Relaxed structures from a DFT study of SiC (P63mc); 4H polytype, in shear on (10-11) along [-12-10]

They can include metastable forms, forms that only their symmetry keeps from distorting, and reference structures, such as a clean host or a free molecule. Many lattices were held, and may come from another functional.

The crystal (4 C and 4 Si atoms), relaxed in r2SCAN with its shear strain held at 1.4% and its other strains free:
8
Lattice="-1.5028 -0.6815 2.5761 3.0764 0 0 0.0451 9.7378 2.5761" pbc="T T T"
C 0.009 1.824 0.482
Si 3.094 4.867 1.288
Si 1.555 2.206 1.503
C 0.031 6.693 1.77
C 1.56 4.037 1.987
Si 0.049 9.736 2.576
Si 0.063 6.848 3.649
C 0.077 8.679 4.133

The crystal (4 C and 4 Si atoms), relaxed in r2SCAN with its shear strain held at 3.5% and its other strains free:
8
Lattice="-1.4482 -0.6831 2.5781 3.0743 0 0 0.1068 9.7353 2.5781" pbc="T T T"
C 0.021 1.823 0.483
Si 3.114 4.866 1.291
Si 1.577 2.205 1.506
C 1.587 4.035 1.992
Si 0.153 6.845 3.65
C 0.189 8.676 4.133
C -1.374 6.008 4.35
Si -1.33 9.051 5.154

The crystal (4 C and 4 Si atoms), relaxed in r2SCAN with its shear strain held at 7% and its other strains free:
8
Lattice="-1.3558 -0.6891 2.5838 3.0673 0 0 0.2155 9.7304 2.5838" pbc="T T T"
C 0.042 1.822 0.484
Si 3.147 4.862 1.3
Si 1.614 2.201 1.516
C 1.634 4.029 2.008
Si 0.308 6.839 3.652
C 0.38 8.67 4.131
C -1.205 5.999 4.358
Si -1.118 9.041 5.16

The crystal (4 C and 4 Si atoms), relaxed in r2SCAN with its shear strain held at 10.5% and its other strains free:
8
Lattice="-1.2616 -0.7 2.5922 3.057 0 0 0.3215 9.7192 2.5922" pbc="T T T"
C 0.062 1.819 0.486
Si 3.175 4.856 1.312
Si 1.648 2.193 1.531
C 1.677 4.018 2.03
Si 0.461 6.825 3.654
C 0.569 8.654 4.128
C -1.036 5.98 4.369
Si -0.905 9.021 5.171

The crystal (4 C and 4 Si atoms), relaxed in r2SCAN with its shear strain held at 14% and its other strains free:
8
Lattice="-1.1656 -0.7136 2.6039 3.0435 0 0 0.4237 9.7014 2.6039" pbc="T T T"
C 0.08 1.816 0.488
Si 3.197 4.845 1.331
Si 1.679 2.183 1.55
C 1.717 4.003 2.062
Si 0.613 6.803 3.659
C 0.755 8.632 4.123
C -0.867 5.955 4.387
Si -0.695 8.991 5.184

The crystal (4 C and 4 Si atoms), relaxed in r2SCAN with its shear strain held at 17.5% and its other strains free:
8
Lattice="-1.0671 -0.7292 2.6185 3.0257 0 0 0.5231 9.6792 2.6185" pbc="T T T"
Si 3.214 4.832 1.354
Si 1.707 2.171 1.574
C 1.753 3.984 2.103
C 2.055 1.082 3.107
Si 0.764 6.777 3.665
C 0.937 8.604 4.115
C -0.695 5.924 4.411
Si -0.484 8.956 5.2

The crystal (4 C and 4 Si atoms), relaxed in r2SCAN with its shear strain held at 21% and its other strains free:
8
Lattice="-0.9688 -0.7478 2.6319 3.0094 0 0 0.6123 9.6488 2.6319" pbc="T T T"
C 3.123 1.806 0.493
Si 3.228 4.815 1.376
Si 1.735 2.15 1.601
C 1.784 3.958 2.142
Si 0.906 6.746 3.666
C 1.113 8.57 4.106
C -0.536 5.885 4.429
Si -0.283 8.91 5.214

The crystal (4 C and 4 Si atoms), relaxed in r2SCAN with its shear strain held at 24.5% and its other strains free:
8
Lattice="-0.8679 -0.7671 2.6473 2.9906 0 0 0.6838 9.6107 2.6473" pbc="T T T"
C 0.129 1.798 0.499
Si 3.231 4.793 1.399
Si 1.761 2.13 1.634
C 1.808 3.932 2.186
Si 1.032 6.707 3.665
C 1.272 8.527 4.099
C -0.39 5.841 4.448
Si -0.096 8.854 5.234

The crystal (4 C and 4 Si atoms), relaxed in r2SCAN with its shear strain held at 28% and its other strains free:
8
Lattice="-0.7642 -0.7846 2.6608 2.9704 0 0 0.7246 9.566 2.6608" pbc="T T T"
Si 3.227 4.765 1.418
Si 1.769 2.107 1.66
C 1.82 3.902 2.227
C 2.34 1.008 3.159
Si 1.146 6.665 3.669
C 1.401 8.481 4.088
C -0.259 5.793 4.472
Si 0.059 8.794 5.251

The crystal (4 C and 4 Si atoms), relaxed in r2SCAN with its shear strain held at 35% and its other strains free:
8
Lattice="-0.5481 -0.8082 2.6827 2.9259 0 0 0.7112 9.4619 2.6827" pbc="T T T"
Si 3.175 4.702 1.442
Si 1.756 2.053 1.718
C 1.796 3.837 2.302
C 2.507 0.972 3.186
Si 1.318 6.576 3.66
C 1.573 8.39 4.058
C 2.868 5.703 4.514
Si 0.274 8.67 5.275

The crystal (4 C and 4 Si atoms), relaxed in r2SCAN with its shear strain held at 31.5% and its other strains free:
8
Lattice="-0.6576 -0.7992 2.6735 2.9487 0 0 0.7347 9.5146 2.6735" pbc="T T T"
C 3.084 1.786 0.502
Si 3.207 4.733 1.432
Si 1.768 2.08 1.691
C 1.815 3.869 2.266
Si 1.241 6.618 3.667
C 1.503 8.434 4.074
C -0.148 5.745 4.495
Si 0.184 8.732 5.265

The crystal (4 C and 4 Si atoms), relaxed in PBEsol with its shear strain held at 1.4% and its other strains free:
8
Lattice="-1.504 -0.6825 2.5787 3.0792 0 0 0.0424 9.746 2.5787" pbc="T T T"
C 0.008 1.825 0.483
Si 3.095 4.871 1.289
Si 1.555 2.208 1.504
C 0.029 6.698 1.772
C 1.559 4.041 1.99
Si 0.061 6.854 3.653
C 0.076 8.686 4.137
Si -1.457 9.062 5.157

The crystal (4 C and 4 Si atoms), relaxed in PBEsol with its shear strain held at 3.5% and its other strains free:
8
Lattice="-1.4496 -0.684 2.5806 3.077 0 0 0.1091 9.7439 2.5806" pbc="T T T"
C 0.022 1.825 0.484
Si 3.117 4.87 1.292
Si 1.578 2.207 1.507
C 1.588 4.039 1.995
Si 0.156 6.852 3.653
C 0.193 8.684 4.137
C -1.373 6.013 4.354
Si -1.329 9.059 5.159

The crystal (4 C and 4 Si atoms), relaxed in PBEsol with its shear strain held at 7% and its other strains free:
8
Lattice="-1.3569 -0.6909 2.586 3.0695 0 0 0.2179 9.7384 2.586" pbc="T T T"
C 0.043 1.824 0.485
Si 3.15 4.866 1.302
Si 1.613 2.202 1.517
C 1.633 4.032 2.011
Si 0.311 6.844 3.654
C 0.386 8.676 4.133
C -1.205 6.003 4.361
Si -1.116 9.048 5.164

The crystal (4 C and 4 Si atoms), relaxed in PBEsol with its shear strain held at 10.5% and its other strains free:
8
Lattice="-1.2622 -0.7022 2.5948 3.0585 0 0 0.3239 9.7239 2.5948" pbc="T T T"
C 0.064 1.821 0.487
Si 3.176 4.857 1.315
Si 1.645 2.193 1.533
C 1.674 4.019 2.035
Si 0.466 6.827 3.656
C 0.578 8.658 4.129
C -1.035 5.982 4.374
Si -0.903 9.023 5.174

The crystal (4 C and 4 Si atoms), relaxed in PBEsol with its shear strain held at 14% and its other strains free:
8
Lattice="-1.1657 -0.7168 2.6059 3.0438 0 0 0.4298 9.7048 2.6059" pbc="T T T"
C 0.083 1.817 0.489
Si 3.198 4.846 1.334
Si 1.674 2.181 1.554
C 1.713 4.003 2.068
Si 0.623 6.804 3.659
C 0.769 8.634 4.122
C -0.862 5.955 4.39
Si -0.688 8.991 5.186

The crystal (4 C and 4 Si atoms), relaxed in PBEsol with its shear strain held at 17.5% and its other strains free:
8
Lattice="-1.0665 -0.7338 2.6198 3.0249 0 0 0.5259 9.6785 2.6198" pbc="T T T"
C 0.099 1.812 0.491
Si 3.211 4.83 1.358
Si 1.698 2.166 1.578
C 1.744 3.981 2.111
Si 0.774 6.774 3.663
C 0.952 8.603 4.112
C -0.692 5.92 4.412
Si -0.48 8.951 5.199

The crystal (4 C and 4 Si atoms), relaxed in PBEsol with its shear strain held at 21% and its other strains free:
8
Lattice="-0.9664 -0.7547 2.6328 3.0063 0 0 0.609 9.6395 2.6328" pbc="T T T"
C 0.115 1.806 0.496
Si 3.22 4.806 1.38
Si 1.72 2.143 1.607
C 1.769 3.952 2.152
Si 0.914 6.735 3.661
C 1.126 8.561 4.101
C -0.535 5.873 4.428
Si -0.283 8.893 5.213

The crystal (4 C and 4 Si atoms), relaxed in PBEsol with its shear strain held at 24.5% and its other strains free:
8
Lattice="-0.8631 -0.7765 2.6458 2.9844 0 0 0.6695 9.5919 2.6458" pbc="T T T"
C 0.126 1.799 0.498
Si 3.219 4.777 1.4
Si 1.73 2.116 1.636
C 1.784 3.919 2.195
Si 1.043 6.687 3.66
C 1.277 8.51 4.087
C -0.39 5.82 4.449
Si -0.109 8.827 5.226

The crystal (4 C and 4 Si atoms), relaxed in PBEsol with its shear strain held at 31.5% and its other strains free:
8
Lattice="-0.6498 -0.8077 2.666 2.9407 0 0 0.692 9.4742 2.666" pbc="T T T"
C 0.13 1.784 0.506
Si 3.178 4.706 1.428
Si 1.723 2.056 1.695
C 1.771 3.847 2.277
Si 1.237 6.582 3.641
C 1.494 8.4 4.053
C -0.167 5.715 4.484
Si 0.145 8.68 5.245

The crystal (4 C and 4 Si atoms), relaxed in PBEsol with its shear strain held at 35% and its other strains free:
8
Lattice="-0.5352 -0.8153 2.6735 2.9143 0 0 0.6237 9.4052 2.6735" pbc="T T T"
C 3.029 1.778 0.508
Si 3.127 4.664 1.433
Si 1.691 2.021 1.722
C 1.732 3.807 2.316
Si 1.288 6.53 3.622
C 1.525 8.348 4.037
C -0.103 5.666 4.5
Si 0.19 8.601 5.255

The crystal (4 C and 4 Si atoms), relaxed in PBEsol with its shear strain held at 28% and its other strains free:
8
Lattice="-0.7572 -0.7936 2.6578 2.9622 0 0 0.6942 9.5359 2.6578" pbc="T T T"
C 0.131 1.791 0.503
Si 3.201 4.744 1.416
Si 1.732 2.087 1.667
C 1.782 3.884 2.238
Si 1.147 6.636 3.653
C 1.398 8.456 4.072
C -0.269 5.767 4.469
Si 0.033 8.755 5.238

The crystal (4 C and 4 Si atoms), relaxed in RPBE with its shear strain held at 1.4% and its other strains free:
8
Lattice="-1.5175 -0.6886 2.602 3.1071 0 0 0.0422 9.8341 2.602" pbc="T T T"
C 0.009 1.842 0.487
Si 3.123 4.915 1.301
Si 1.57 2.228 1.518
C 0.029 6.759 1.788
C 1.573 4.077 2.008
Si 0.061 6.916 3.686
C 0.076 8.765 4.175
Si -1.471 9.144 5.203

The crystal (4 C and 4 Si atoms), relaxed in RPBE with its shear strain held at 3.5% and its other strains free:
8
Lattice="-1.4628 -0.6902 2.6041 3.1052 0 0 0.1088 9.8307 2.6041" pbc="T T T"
C 0.022 1.841 0.488
Si 3.146 4.913 1.304
Si 1.594 2.226 1.521
C 1.604 4.075 2.013
Si 0.155 6.912 3.686
C 0.192 8.761 4.174
C -1.387 6.067 4.393
Si -1.343 9.139 5.206

The crystal (4 C and 4 Si atoms), relaxed in RPBE with its shear strain held at 7% and its other strains free:
8
Lattice="-1.3695 -0.6963 2.6096 3.0981 0 0 0.2182 9.8261 2.6096" pbc="T T T"
C 0.044 1.84 0.489
Si 3.179 4.91 1.313
Si 1.631 2.222 1.531
C 1.651 4.069 2.028
Si 0.31 6.906 3.688
C 0.384 8.754 4.172
C -1.218 6.058 4.401
Si -1.129 9.13 5.212

The crystal (4 C and 4 Si atoms), relaxed in RPBE with its shear strain held at 10.5% and its other strains free:
8
Lattice="-1.2743 -0.7066 2.6186 3.0871 0 0 0.3293 9.8151 2.6186" pbc="T T T"
C 0.065 1.838 0.491
Si 3.21 4.903 1.328
Si 1.666 2.215 1.546
C 1.698 4.057 2.054
Si 0.468 6.892 3.691
C 0.578 8.74 4.167
C -1.044 6.04 4.415
Si -0.912 9.111 5.221

The crystal (4 C and 4 Si atoms), relaxed in RPBE with its shear strain held at 14% and its other strains free:
8
Lattice="-1.177 -0.7212 2.6299 3.0735 0 0 0.428 9.7963 2.6299" pbc="T T T"
C 0.083 1.834 0.493
Si 3.229 4.892 1.344
Si 1.698 2.203 1.566
C 1.734 4.042 2.083
Si 0.617 6.869 3.695
C 0.763 8.716 4.163
C -0.877 6.013 4.431
Si -0.702 9.079 5.236

The crystal (4 C and 4 Si atoms), relaxed in RPBE with its shear strain held at 17.5% and its other strains free:
8
Lattice="-1.0781 -0.7371 2.6434 3.0567 0 0 0.5271 9.7728 2.6434" pbc="T T T"
C 0.102 1.829 0.496
Si 3.247 4.879 1.366
Si 1.728 2.189 1.591
C 1.77 4.022 2.122
Si 0.767 6.844 3.697
C 0.948 8.688 4.156
C -0.709 5.981 4.45
Si -0.49 9.041 5.251

The crystal (4 C and 4 Si atoms), relaxed in RPBE with its shear strain held at 21% and its other strains free:
8
Lattice="-0.978 -0.7558 2.6569 3.0391 0 0 0.6149 9.7417 2.6569" pbc="T T T"
C 0.12 1.822 0.5
Si 3.259 4.861 1.387
Si 1.754 2.171 1.62
C 1.8 3.998 2.161
Si 0.908 6.811 3.697
C 1.124 8.651 4.148
C -0.55 5.942 4.467
Si -0.289 8.994 5.267

The crystal (4 C and 4 Si atoms), relaxed in RPBE with its shear strain held at 24.5% and its other strains free:
8
Lattice="-0.875 -0.7764 2.6732 3.0181 0 0 0.6856 9.6978 2.6732" pbc="T T T"
C 0.131 1.815 0.502
Si 3.262 4.834 1.414
Si 1.773 2.148 1.649
C 1.822 3.966 2.211
Si 1.042 6.767 3.702
C 1.281 8.605 4.136
C -0.396 5.891 4.493
Si -0.104 8.932 5.283

The crystal (4 C and 4 Si atoms), relaxed in RPBE with its shear strain held at 31.5% and its other strains free:
8
Lattice="-0.6616 -0.8098 2.6951 2.9748 0 0 0.7305 9.5932 2.6951" pbc="T T T"
C 0.138 1.802 0.508
Si 3.232 4.771 1.44
Si 1.774 2.093 1.706
C 1.82 3.9 2.285
Si 1.253 6.671 3.695
C 1.513 8.503 4.106
C -0.155 5.79 4.533
Si 0.172 8.799 5.308

The crystal (4 C and 4 Si atoms), relaxed in RPBE with its shear strain held at 35% and its other strains free:
8
Lattice="-0.5486 -0.8181 2.7029 2.95 0 0 0.6839 9.5345 2.7029" pbc="T T T"
C 0.13 1.795 0.514
Si 3.191 4.736 1.448
Si 1.753 2.061 1.737
C 1.791 3.865 2.32
Si 1.318 6.624 3.682
C 1.562 8.457 4.087
C 2.872 5.746 4.548
Si 0.237 8.732 5.314

The crystal (4 C and 4 Si atoms), relaxed in RPBE with its shear strain held at 28% and its other strains free:
8
Lattice="-0.7689 -0.794 2.685 2.996 0 0 0.7202 9.6499 2.685" pbc="T T T"
C 0.136 1.81 0.504
Si 3.251 4.805 1.428
Si 1.776 2.122 1.678
C 1.826 3.935 2.248
Si 1.155 6.721 3.701
C 1.409 8.556 4.122
C -0.267 5.842 4.515
Si 0.047 8.87 5.297
